Relaxed structures from a DFT study of these cases:
- an O vacancy with added 2 F near the interface of amorphous HfO2 on amorphous InGa3Zn2O8
- an O vacancy near the interface of amorphous HfO2 on amorphous InGa3Zn2O8

They can include metastable forms and reference structures, such as a clean host or a free molecule. Learned potentials proposed many of the starting structures, and made any amorphous part.

A periodic cell (F2Ga30Hf40In10O159Zn20), relaxed in HSE06:
261
Lattice="11 0 0 0 11 0 0 0 25.96" pbc="T T T"
O 6.298 8.449 0.05
O 0.997 1.265 0.239
Ga 0.81 4.788 0.254
Ga 1.752 9.33 0.517
O 4.171 0.043 0.616
O 4.473 5.785 0.692
O 0.563 7.946 0.753
Zn 4.49 2.001 0.924
In 9.348 2.598 0.935
O 3.427 8.493 0.877
O 10.195 5.802 0.978
O 7.681 10.079 1.403
Zn 6.917 0.875 1.611
O 1.809 5.547 1.662
O 7.107 5.894 1.686
In 9.751 9.932 1.803
Zn 7.011 8.086 1.871
O 0.986 10.283 1.924
O 6.102 2.677 2.049
Zn 5.624 4.631 2.039
Ga 1.011 1.324 2.082
Ga 4.34 9.794 2.067
O 10.02 1.041 2.196
O 2.99 2.089 2.216
O 0.574 3.233 2.259
Ga 0.476 6.761 2.269
O 8.985 7.819 2.322
In 3.43 6.796 2.434
Ga 8.79 5.815 2.517
O 8.867 3.81 2.667
Zn 2.477 3.916 2.703
O 5.555 0.068 2.901
O 5.119 8.119 2.861
O 1.683 7.839 3.136
O 4.187 4.965 3.316
Zn 3.873 1.042 3.537
O 3.209 10.181 3.5
Zn 7.346 2.876 3.615
Ga 10.582 3.997 3.58
O 10.533 5.827 3.578
Ga 1.401 9.636 3.717
O 10.169 9.714 3.924
O 7.995 1.058 4.016
O 1.055 0.865 4.074
Ga 6.777 10.738 4.245
O 8.086 6.16 4.28
In 8.983 8.041 4.538
O 7.051 8.966 4.468
In 9.973 0.773 4.559
O 2.09 4.082 4.684
Ga 5.359 8.038 4.727
O 3.432 6.864 4.915
O 6.381 3.776 4.977
O 10.369 2.954 5.077
Ga 3.609 5.061 5.15
O 3.733 1.535 5.458
In 1.754 2.227 5.479
O 1.326 9.153 5.523
Ga 7.103 5.337 5.564
O 5.948 0.34 5.75
O 5.905 6.706 5.858
O 4.257 9.044 5.965
Ga 2.627 8.029 6.057
Zn 5.242 2.797 6.213
Ga 4.167 10.856 6.186
O 9.565 7.97 6.529
O 10.072 0.182 6.637
Ga 10.409 3.591 6.838
O 4.163 4.41 6.791
Zn 10.888 9.402 6.789
O 8.098 5.036 7.095
O 10.693 5.332 7.178
F 2.449 10.888 7.17
O 0.981 2.676 7.292
Ga 6.662 0.266 7.466
Zn 5.823 7.66 7.517
O 6.617 9.406 7.548
O 6.374 2.146 7.639
Ga 9.199 6.518 7.618
O 2.141 7.483 7.736
O 9.267 2.616 7.84
F 4.704 0.197 7.99
Ga 9.655 0.88 8.291
Zn 1.001 5.987 8.35
O 7.654 7.228 8.543
In 7.665 3.611 8.669
Ga 4.214 4.747 8.691
O 0.485 9.7 8.705
O 8.014 0.069 8.755
O 4.66 6.74 8.826
Ga 2.226 10.265 8.934
Zn 1.766 2.597 8.968
Ga 7.756 9.099 8.963
O 3.711 2.96 9.148
Zn 5.374 1.955 9.348
O 10.343 6.828 9.286
Ga 3.007 7.428 9.435
O 5.973 4.611 9.454
O 3.599 9.236 9.545
O 2.493 5.489 9.582
O 1.993 0.755 9.917
O 9.936 1.095 10.147
Ga 10.888 8.589 10.068
O 7.105 2.234 10.239
In 6.397 6.548 10.203
O 9.125 9.141 10.268
O 6.471 8.875 10.411
O 8.889 4.194 10.498
O 1.54 7.831 10.642
O 4.855 0.69 10.709
O 1.21 3.118 10.745
Ga 9.587 5.887 10.75
Ga 4.909 9.884 10.781
Ga 8.211 0.92 10.916
Zn 0.503 0.403 11.1
In 3.281 1.964 11.217
O 8.154 6.809 11.332
Ga 1.918 4.791 11.379
Zn 7.397 3.53 11.716
O 3.588 3.981 11.713
O 0.065 5.295 11.678
Ga 7.978 8.779 11.743
O 5.14 6.646 11.858
O 0.247 9.585 11.883
In 10.333 3.074 11.972
O 7.661 10.664 12.157
O 4.576 9.33 12.448
O 8.413 2.019 12.519
Ga 4.757 5.041 12.548
Ga 1.236 8.014 12.529
O 0.1 1.274 12.817
O 2.183 6.3 12.847
O 2.907 0.923 12.952
O 6.268 4.141 13.038
Zn 5.742 7.982 13.232
O 1.349 3.696 13.34
O 10.654 7.376 13.375
O 7.625 8.279 13.444
Zn 10.477 10.416 13.457
Zn 3.505 10.192 13.684
O 9.753 4.157 13.77
Hf 0.3 5.477 13.842
Hf 7.473 0.785 14.058
Hf 1.638 1.933 14.111
O 2.164 8.597 14.102
O 4.316 5.218 14.386
Zn 8.984 7.451 14.541
O 5.789 2 14.719
Hf 3.208 6.89 14.743
O 8.989 10.679 14.692
O 4.95 7.905 14.996
Hf 5.733 3.983 15.074
O 0.568 10.753 15.082
O 8.528 2.116 15.333
O 6.158 10.592 15.293
O 1.678 5.647 15.367
O 3.11 2.455 15.505
O 7.323 5.035 15.6
O 10.091 5.932 15.572
O 3.33 10.572 15.565
O 0.484 2.145 15.769
Hf 9.134 4.086 15.77
Hf 9.987 0.831 16.102
Hf 4.655 0.963 16.119
O 7.988 7.885 16.166
Hf 1.598 9.426 16.173
Hf 6.198 8.837 16.447
O 2.723 7.643 16.623
O 0.01 8.084 16.712
O 10.96 4.091 17.025
O 5.43 3.926 17.068
Hf 0.681 6.171 17.064
Hf 1.862 2.975 17.151
O 10.116 10.365 17.504
O 5.96 1.173 17.642
O 5.504 7.147 17.564
O 8.459 4.252 17.693
Hf 6.855 5.582 17.826
Hf 9.151 8.476 17.755
O 9.542 1.806 17.885
O 3.51 1.855 17.893
O 7.503 9.668 17.931
O 2.182 10.064 17.908
O 2.176 4.82 18.002
O 4.972 9.664 17.962
Hf 3.699 8.05 18.447
O 1.063 1.769 18.552
O 8.244 6.822 18.686
Hf 5.28 2.805 18.823
Hf 10.059 3.625 18.873
O 10.753 5.749 18.889
O 1.669 7.498 19
Hf 6.405 10.9 19.242
Hf 10.067 0.395 19.259
Hf 2.659 0.493 19.313
O 6.112 4.713 19.461
O 10.144 8.418 19.556
O 3.84 6.415 19.673
O 6.908 2.061 19.826
Hf 1.776 5.612 19.915
O 4.612 0.913 19.999
O 3.258 9.377 20.106
O 0.782 10.759 20.148
O 8.363 10.782 20.133
O 8.854 4.495 20.241
O 0.721 3.892 20.285
O 4.172 3.434 20.427
Hf 9.465 6.481 20.427
O 9.852 2.063 20.467
Hf 0.978 8.754 20.515
O 6.152 9.749 20.989
O 2.331 1.612 21.118
Hf 4.719 5.307 21.192
Hf 7.581 3.283 21.272
O 0.405 6.776 21.258
O 8.078 7.693 21.32
Hf 0.531 2.317 21.522
O 2.635 5.59 21.749
Hf 8.133 9.629 21.834
Hf 4.365 9.032 21.861
O 10.281 9.515 21.929
Hf 4.173 1.988 21.982
O 6.611 4.899 22.009
O 5.31 7.173 22.004
O 2.255 8.424 22.177
O 9.127 5.684 22.427
O 6.176 2.133 22.493
O 4.161 10.943 22.5
O 4.211 3.979 22.887
Hf 7.25 6.672 22.915
O 8.56 2.894 23.014
O 0.363 3.537 23.081
Hf 1.586 6.75 23.08
O 0.42 0.954 23.213
O 7.294 8.67 23.549
O 8.69 10.76 23.525
Hf 10.694 10.149 23.747
Hf 9.614 4.416 23.914
O 0.193 8.139 23.915
O 3.163 1.709 23.971
O 4.331 8.928 23.997
Hf 6.973 2.197 24.39
O 3.117 6.42 24.371
O 5.813 5.985 24.469
Hf 3.834 10.836 24.528
O 6.025 0.301 24.65
Hf 1.285 2.237 24.61
O 0.295 5.765 24.574
Hf 4.092 4.556 24.747
O 8.512 6.367 24.693
O 1.867 10.114 24.838
Hf 7.496 9.997 25.166
O 8.09 3.779 25.325
O 5.345 3.039 25.369
O 2.315 3.879 25.441
Hf 10.146 7.342 25.411
Hf 4.666 7.487 25.355
O 10.667 3.415 25.535
O 9.591 9.408 25.555
Zn 7.178 5.43 25.806
O 8.049 1.208 25.895
